Relaxed point defects in Ta3Ru5B2 (P4/mbm)

Each is one defect in a periodic cell, named by the atoms that it adds and removes. Nearby atoms may have rearranged, and its site needn't be the most stable one. Unless it was free, the lattice is the bulk crystal's, which may come from another functional.

One interstitial H atom (B12HRu30Ta18), relaxed in r2SCAN with the lattice free:
61
Lattice="0 0 8.9728 9.4137 0.0007 0 0.0007 9.4152 0" pbc="T T T"
Ru 7.366 0.667 1.488
Ru 0.67 2.047 1.488
Ru 5.387 2.646 1.488
Ru 2.665 3.991 1.488
Ru 0.006 4.694 1.488
Ru 6.774 5.377 1.488
H 2.589 5.789 1.488
Ru 4.074 6.775 1.488
Ru 8.75 7.361 1.488
Ru 2.066 8.756 1.488
Ru 4.717 9.414 1.488
Ta 0.004 0.003 2.982
B 5.854 1.136 2.985
Ta 3.051 1.654 2.987
Ta 7.758 3.042 2.978
B 1.14 3.56 2.989
Ta 4.737 4.694 2.994
B 8.282 5.847 2.981
Ta 6.374 7.754 2.985
B 3.564 8.277 2.986
Ta 1.611 6.406 3.093
Ru 4.711 0.001 4.481
Ru 7.364 0.666 4.48
Ru 0.672 2.053 4.481
Ru 5.382 2.65 4.48
Ru 2.656 4.038 4.472
Ru 9.408 4.7 4.48
Ru 6.765 5.376 4.481
Ru 4.045 6.765 4.473
Ru 8.745 7.36 4.48
Ru 2.061 8.755 4.482
Ta 0.001 0.002 5.974
B 5.854 1.135 5.974
Ta 3.053 1.669 5.974
Ta 7.753 3.038 5.974
B 1.148 3.566 5.974
Ta 4.707 4.709 5.974
B 8.279 5.849 5.974
Ta 1.668 6.364 5.974
Ta 6.364 7.752 5.974
B 3.57 8.27 5.974
Ru 4.711 0.001 7.468
Ru 7.364 0.666 7.469
Ru 0.672 2.053 7.467
Ru 5.382 2.65 7.469
Ru 2.656 4.038 7.476
Ru 9.408 4.7 7.469
Ru 6.765 5.376 7.468
Ru 4.045 6.765 7.476
Ru 8.745 7.36 7.469
Ru 2.061 8.755 7.467
Ta 1.611 6.406 8.855
Ta 0.004 0.003 8.966
B 5.854 1.136 8.964
Ta 3.051 1.654 8.962
Ta 7.758 3.042 8.971
B 1.14 3.56 8.96
Ta 4.737 4.694 8.955
B 8.282 5.847 8.968
Ta 6.374 7.754 8.964
B 3.564 8.277 8.962

One interstitial F atom (B16FRu40Ta24), relaxed in r2SCAN with the lattice free:
81
Lattice="9.4491 0.0054 5.9951 0.0054 9.4293 5.9951 -0.0054 -9.4293 5.9951" pbc="T T T"
Ta 0.002 -0.011 3.007
B 1.15 3.541 3.001
Ru 0.002 -4.735 4.494
Ru 4.067 -2.669 4.49
Ru 2.069 -0.7 4.493
Ru 4.73 -0.009 4.486
Ru 0.688 2.037 4.515
Ru 2.673 4.036 4.486
Ru 0.008 4.694 4.485
B 1.144 -5.888 5.978
Ta 4.706 -4.725 5.993
Ta 1.677 -3.067 5.997
Ta 6.397 -1.669 6.01
B 3.592 -1.159 5.984
Ta 0.022 -0.032 6.014
B 5.891 1.121 5.982
Ta 3.116 1.65 5.974
B 1.185 3.552 6.002
Ta 1.686 6.367 5.989
Ru 0.676 -7.396 7.487
Ru 2.655 -5.391 7.487
Ru 0.015 -4.744 7.487
Ru 6.801 -4.073 7.487
Ru 4.085 -2.679 7.487
Ru 8.76 -2.063 7.487
Ru 2.092 -0.751 7.487
Ru 4.731 -0.016 7.487
Ru 7.39 0.644 7.487
Ru 1.047 1.958 7.487
Ru 5.402 2.634 7.487
Ru 2.726 4.111 7.487
Ru 0.077 4.739 7.487
Ru 4.084 6.776 7.487
Ru 2.035 8.707 7.487
Ta 7.799 3.031 8.891
Ta 3.036 -7.784 8.957
Ta 4.706 -4.725 8.981
B 8.33 -3.576 8.976
Ta 1.677 -3.067 8.977
Ta 6.397 -1.669 8.964
B 3.592 -1.159 8.99
Ta 0.022 -0.032 8.96
B 5.891 1.121 8.992
Ta 3.116 1.65 9
B 1.185 3.552 8.972
Ta 4.734 4.712 8.983
Ta 1.686 6.367 8.985
Ta 6.387 7.751 8.992
B 3.576 8.277 8.989
Ta 7.65 -6.222 9.206
Ru 7.386 -8.765 10.458
Ru 5.402 -6.782 10.489
Ru 6.791 -4.047 10.489
Ru 4.067 -2.669 10.483
Ru 8.779 -2.071 10.486
Ru 2.069 -0.7 10.481
Ru 4.73 -0.009 10.488
Ru 7.392 0.664 10.511
Ru 0.688 2.037 10.459
Ru 5.407 2.648 10.48
Ru 2.673 4.036 10.488
Ru 6.796 5.382 10.48
Ru 8.785 7.359 10.483
Ta 7.656 3.208 11.763
Ta 4.728 -4.718 11.986
B 8.321 -3.583 11.985
Ta 6.382 -1.678 11.977
B 3.57 -1.153 11.979
Ta 0.002 -0.011 11.967
B 5.871 1.126 11.999
Ta 3.041 1.646 12.012
B 8.335 5.854 11.993
Ta 7.794 -6.399 12.078
Ru 6.799 -4.048 13.482
Ru 8.826 -2.109 13.482
Ru 4.63 0.009 13.482
Ru 7.268 0.323 13.482
F 8.292 2.307 13.482
Ru 5.355 2.633 13.482
B 8.321 -3.583 14.979
B 5.871 1.126 14.965

One interstitial C atom (B16CRu40Ta24), relaxed in r2SCAN with the lattice free:
81
Lattice="9.3732 -0.0566 6.0046 -0.0567 9.4646 6.0046 -9.3732 0.0566 6.0046" pbc="T T T"
Ta 0.135 0.055 2.942
B -3.51 1.16 2.998
Ru -2.012 0.698 4.487
Ru 0.644 2.103 4.504
Ru -4.025 2.675 4.509
Ru 2.639 4.027 4.489
Ru -0.018 4.75 4.506
Ta 0.039 0.016 5.973
B 5.863 1.104 5.995
B -3.52 1.153 5.996
Ta 3.049 1.636 5.968
Ta -6.401 1.678 6.05
Ta -1.659 3.073 6.038
B 1.127 3.589 6.002
Ta -4.69 4.74 6.005
B -1.141 5.921 6.006
Ta 1.677 6.306 5.97
Ta -9.238 0.112 6.051
Ru 4.695 -0.014 7.499
Ru 7.348 0.63 7.499
Ru -2.024 0.701 7.499
C -7.757 0.879 7.499
Ru 0.695 2.061 7.499
Ru -9.04 2.401 7.499
Ru 5.358 2.622 7.499
Ru -4.042 2.659 7.499
Ru 2.657 4.015 7.499
Ru -6.758 4.105 7.499
Ru 0.002 4.735 7.499
Ru -2.651 5.421 7.499
Ru 4.131 6.683 7.499
Ru -0.681 7.407 7.499
Ru 2.1 8.367 7.499
Ta -6.401 1.678 8.948
Ta 0.039 0.016 9.025
B -3.52 1.153 9.002
Ta 3.049 1.636 9.029
Ta -1.659 3.073 8.959
Ta 7.677 3.072 9.04
B 1.127 3.589 8.996
B -8.262 3.706 9.013
Ta -4.69 4.74 8.993
Ta 4.699 4.675 9.01
B -1.141 5.921 8.991
Ta 1.677 6.306 9.028
Ta -3.035 7.845 8.984
B 3.59 8.217 9.017
B -5.832 8.336 8.996
Ru -2.012 0.698 10.51
Ru 0.644 2.103 10.494
Ru -4.025 2.675 10.489
Ru 2.639 4.027 10.509
Ru -0.018 4.75 10.491
Ru -2.653 5.431 10.486
Ru 6.721 5.375 10.517
Ru 4.026 6.747 10.52
Ru -5.347 6.804 10.482
Ru -0.688 7.428 10.484
Ru 8.685 7.372 10.518
Ru 2.032 8.714 10.506
Ru -7.341 8.771 10.496
Ru 4.647 9.433 10.493
Ru -4.726 9.489 10.509
Ta -1.696 3.128 11.962
B 1.112 3.65 11.989
Ta -4.674 4.731 11.992
B -1.142 5.943 11.988
Ta 1.638 6.414 12.029
Ta -3.043 7.817 11.986
Ta 6.338 7.788 12.018
B -5.784 8.273 11.985
B 3.542 8.279 12.007
Ru 0.01 4.899 13.503
Ru -2.631 5.409 13.503
Ru 4.007 6.774 13.503
Ru -0.732 7.475 13.503
Ru 2.016 8.787 13.503
Ru -4.719 9.451 13.503
B -1.142 5.943 15.019
Ta 1.638 6.414 14.978
Ta -3.043 7.817 15.021

One interstitial N atom (B16NRu40Ta24), relaxed in r2SCAN with the lattice free:
81
Lattice="9.4681 0.0555 5.9927 0.0555 9.3797 5.9927 -0.0555 -9.3797 5.9927" pbc="T T T"
Ta 1.657 -3.019 3.014
B 3.528 -1.121 3.004
Ru -0.021 -4.708 4.479
Ru 4.039 -2.632 4.503
Ru 2.04 -0.664 4.509
Ru 4.72 0.005 4.496
Ru 0.746 2.055 4.489
Ru 2.722 4.051 4.468
Ru 0.034 4.672 4.497
B 1.135 -5.815 5.99
Ta 1.626 -3.015 6.009
Ta 6.401 -1.637 6.032
B 3.551 -1.119 5.995
B 5.883 1.149 5.988
Ta 3.166 1.703 5.952
B 1.25 3.62 5.966
Ta 1.712 6.361 5.961
Ru 0.623 -7.34 7.484
Ru 2.638 -5.346 7.484
Ru 6.814 -4.022 7.484
Ru 4.051 -2.628 7.484
Ru 8.78 -2.005 7.484
Ru 2.063 -0.653 7.484
Ru 4.735 0.028 7.484
Ru 7.411 0.718 7.484
Ru 1.107 2.121 7.484
Ru 5.459 2.682 7.484
Ru 2.784 4.149 7.484
Ru 0.072 4.677 7.484
Ru 4.114 6.766 7.484
Ru 2.054 8.673 7.484
Ta 2.998 -7.718 8.947
Ta 6.401 -1.637 8.936
B 5.76 -8.243 8.996
B 1.135 -5.815 8.978
Ta 4.732 -4.67 8.975
B 8.32 -3.499 8.984
Ta 1.626 -3.015 8.959
B 3.551 -1.119 8.973
Ta 9.457 0.061 9.007
B 5.883 1.149 8.98
Ta 3.166 1.703 9.016
Ta 7.832 3.072 9.032
B 1.25 3.62 9.002
Ta 4.795 4.723 8.992
Ta 6.399 7.699 9.026
Ru 7.316 -8.716 10.48
Ru 5.396 -6.716 10.469
Ru 6.799 -4.01 10.465
Ru 4.039 -2.632 10.464
Ru 8.778 -1.992 10.493
Ru 2.04 -0.664 10.459
Ru 4.72 0.005 10.472
Ru 7.372 0.664 10.48
Ru 0.746 2.055 10.479
Ru 5.452 2.664 10.491
Ru 2.722 4.051 10.5
Ru 6.855 5.37 10.496
Ru 8.834 7.388 10.467
Ta 7.777 -6.308 11.929
Ta 6.344 -1.68 11.935
Ta 4.74 -4.656 11.968
B 8.311 -3.494 11.977
B 3.528 -1.121 11.964
Ta 9.417 0.156 12.031
B 5.816 1.136 11.964
Ta 3.053 1.661 12.014
Ta 4.787 4.71 11.986
B 8.375 5.881 11.977
Ta 7.858 2.999 12.057
Ru 9.426 -4.666 13.477
Ru 6.792 -3.997 13.477
Ru 8.787 -2.008 13.477
Ru 4.582 0.025 13.477
Ru 7.124 0.335 13.477
N 8.663 1.6 13.477
Ru 5.432 2.637 13.477
Ta 9.417 0.156 14.922
Ta 7.858 2.999 14.896
B 8.311 -3.494 14.977
Ta 9.457 0.061 17.947

One interstitial O atom (B16ORu40Ta24), relaxed in r2SCAN with the lattice free:
81
Lattice="9.4557 0.0253 5.9857 0.0253 9.4107 5.9857 -0.0253 -9.4107 5.9857" pbc="T T T"
B 3.557 -1.153 2.993
Ru -0.003 -4.721 4.482
Ru 4.055 -2.657 4.491
Ru 2.059 -0.679 4.492
Ru 4.724 -0.01 4.485
Ru 0.703 2.044 4.495
Ru 2.697 4.039 4.47
Ru 0.022 4.69 4.483
Ta 3.104 1.662 5.938
B 1.146 -5.86 5.977
Ta 1.664 -3.049 5.984
Ta 6.397 -1.663 6.024
B 3.58 -1.146 5.981
Ta 0.009 -0.021 5.992
B 5.881 1.135 5.977
B 1.218 3.593 5.96
Ta 1.7 6.356 5.978
Ru 0.657 -7.368 7.475
Ru 2.655 -5.365 7.475
Ru 0.003 -4.715 7.475
Ru 6.814 -4.076 7.475
Ru 4.065 -2.658 7.475
Ru 8.776 -2.049 7.475
Ru 2.07 -0.7 7.475
Ru 4.717 0.005 7.475
Ru 7.388 0.658 7.475
Ru 0.977 2.073 7.475
Ru 5.411 2.649 7.475
Ru 2.758 4.083 7.475
Ru 0.09 4.698 7.475
Ru 4.079 6.755 7.475
Ru 2.059 8.707 7.475
Ta 3.034 -7.761 8.924
Ta 6.398 -1.663 8.926
Ta 7.803 3.056 8.889
B 5.804 -8.279 8.985
B 1.146 -5.86 8.974
Ta 4.724 -4.705 8.967
B 8.33 -3.555 8.963
Ta 1.664 -3.049 8.966
B 3.58 -1.146 8.969
Ta 0.009 -0.021 8.959
Ta 9.452 0.023 8.982
B 5.881 1.135 8.973
Ta 3.104 1.662 9.013
B 1.218 3.593 8.991
Ta 4.764 4.715 8.976
Ta 1.7 6.356 8.972
Ta 6.411 7.746 9.011
Ta 7.717 -6.3 9.095
Ru 7.358 -8.745 10.458
Ru 5.395 -6.756 10.466
Ru 6.798 -4.032 10.461
Ru 4.055 -2.657 10.459
Ru 8.781 -2.037 10.475
Ru 2.059 -0.679 10.458
Ru 4.724 -0.01 10.466
Ru 7.383 0.666 10.478
Ru 0.703 2.044 10.455
Ru 5.42 2.655 10.47
Ru 2.697 4.039 10.48
Ru 6.824 5.379 10.476
Ru 8.807 7.374 10.461
Ta 7.742 3.11 11.841
Ta 6.385 -1.664 11.925
Ta 7.777 -6.355 12.048
Ta 4.738 -4.695 11.961
B 8.313 -3.557 11.963
B 3.557 -1.153 11.958
B 5.829 1.132 11.952
Ta 3.059 1.65 12.013
Ta 4.749 4.706 11.969
B 8.355 5.855 11.973
Ru 6.795 -4.013 13.461
Ru 8.796 -2.055 13.461
Ru 4.657 -0.03 13.461
Ru 7.232 0.449 13.461
O 8.397 2.11 13.461
Ru 5.375 2.618 13.461
B 8.313 -3.557 14.959
Ta 9.452 0.023 17.94
